Relaxed structures: AgZnGaTe3

The amount of Pb in AgZnGaTe3 was varied, by putting it in place of one Ga atom in cells of 36 and 24 atoms. In each cell the atoms and the lattice relaxed.

Pb substituting for Ga in AgZnGaTe3 (Cm), 16.7% Pb, relaxed in r2SCAN:
36
Lattice="4.613 6.637 5.6892 -4.613 6.637 -5.6892 -5.4004 0 11.4108" pbc="T T T"
Te -4.495 6.637 -0.508
Ag -7.237 6.637 0.037
Ag 0.044 4.398 0.071
Ag 0.044 8.876 0.071
Te -0.694 6.637 1.534
Te -0.688 2.187 1.573
Te -0.688 11.087 1.573
Ga -3.271 2.202 1.837
Ga -3.275 6.637 1.814
Ga -3.271 11.072 1.837
Te -4.062 4.424 3.191
Te -4.062 8.85 3.191
Zn 0.617 6.637 3.807
Zn 0.603 2.273 3.852
Zn 0.603 11 3.852
Te -7.348 6.637 4.984
Te 0.033 4.46 5.235
Te 0.033 8.814 5.235
Ag -2.742 4.409 5.635
Ag -2.742 8.864 5.635
Ag 4.579 6.637 5.666
Te -3.43 2.224 7.178
Te -3.144 6.637 7.197
Te -3.43 11.05 7.178
Pb -6.021 6.637 7.638
Te 0.646 6.637 8.958
Te -6.8 4.112 9.102
Te -6.8 9.162 9.102
Zn -2.087 2.243 9.427
Zn -2.087 11.031 9.427
Zn -1.97 6.637 9.522
Te -2.629 4.431 10.877
Te -2.629 8.842 10.877
Ga -1.391 4.493 13.208
Ga -1.391 8.781 13.208
Te -2.162 6.637 14.606

Pb substituting for Ga in AgZnGaTe3 (Cm), 16.7% Pb, relaxed in PBEsol:
36
Lattice="4.5802 6.5921 5.6328 -4.5802 6.5921 -5.6328 -5.3289 0 11.2708" pbc="T T T"
Te -4.482 6.592 -0.517
Ag -7.178 6.592 0.017
Ag 0.045 4.37 0.082
Ag 0.045 8.814 0.082
Te -0.655 2.169 1.53
Te -0.664 6.592 1.493
Te -0.655 11.015 1.53
Ga -3.237 2.187 1.809
Ga -3.243 6.592 1.788
Ga -3.237 10.997 1.809
Te -4.007 4.393 3.174
Te -4.007 8.791 3.174
Zn 0.61 2.253 3.807
Zn 0.62 6.592 3.766
Zn 0.61 10.931 3.807
Te -7.301 6.592 4.891
Te 0.016 4.427 5.166
Te 0.016 8.757 5.166
Ag -2.708 4.387 5.577
Ag 4.539 6.592 5.61
Ag -2.708 8.798 5.577
Te -3.358 2.207 7.063
Te -3.103 6.592 7.095
Te -3.358 10.977 7.063
Pb -5.974 6.592 7.534
Te 0.657 6.592 8.878
Te -6.708 4.087 9.021
Te -6.708 9.097 9.021
Zn -2.044 2.23 9.311
Zn -2.044 10.955 9.311
Zn -1.942 6.592 9.409
Te -2.606 4.399 10.742
Te -2.606 8.785 10.742
Ga -1.35 4.459 13.057
Ga -1.35 8.726 13.057
Te -2.109 6.592 14.459

Pb substituting for Ga in AgZnGaTe3 (Cm), 25% Pb, relaxed in r2SCAN:
24
Lattice="2.7102 -4.4384 -5.7073 2.7102 4.4384 -5.7073 12.0115 4.4384 5.6945" pbc="T T T"
Te 8.62 2.488 -8.012
Zn 5.971 2.267 -7.634
Te 5.525 0 -6.247
Te 12.903 2.208 -6.249
Ag 2.788 0 -5.691
Ag 10.159 2.181 -5.689
Te 9.326 0 -4.187
Te 9.688 4.438 -4.168
Ga 6.737 0 -3.898
Ga 14.137 2.22 -3.918
Pb 6.768 4.438 -3.766
Te 13.485 4.438 -2.486
Te 5.91 1.95 -2.305
Zn 10.689 0 -1.935
Zn 3.261 2.171 -1.927
Zn 10.887 4.438 -1.869
Te 2.531 0 -0.625
Te 10.193 2.23 -0.542
Ag 14.533 0 -0.079
Ag 7.449 2.257 0.018
Te 14.002 2.221 1.473
Te 14.002 6.655 1.473
Ga 11.427 2.219 1.789
Te 10.595 4.438 3.133

Pb substituting for Ga in AgZnGaTe3 (Cm), 25% Pb, relaxed in PBEsol:
24
Lattice="2.673 -4.4075 -5.6405 2.673 4.4075 -5.6405 11.8979 4.4075 5.6521" pbc="T T T"
Te 8.53 2.47 -7.886
Zn 5.902 2.245 -7.548
Te 5.431 0 -6.182
Te 12.733 2.194 -6.163
Ag 2.74 0 -5.627
Ag 10.036 2.177 -5.604
Te 9.258 0 -4.152
Te 9.585 4.408 -4.117
Ga 6.673 0 -3.856
Ga 13.984 2.204 -3.846
Pb 6.681 4.408 -3.712
Te 13.344 4.408 -2.412
Te 5.857 1.937 -2.246
Zn 10.578 0 -1.893
Zn 3.229 2.163 -1.907
Zn 10.765 4.408 -1.821
Te 2.494 0 -0.628
Te 10.06 2.213 -0.523
Ag 14.394 0 -0.045
Ag 7.363 2.23 0.037
Te 13.883 2.207 1.454
Te 13.883 6.608 1.454
Ga 11.311 2.204 1.794
Te 10.499 4.408 3.147
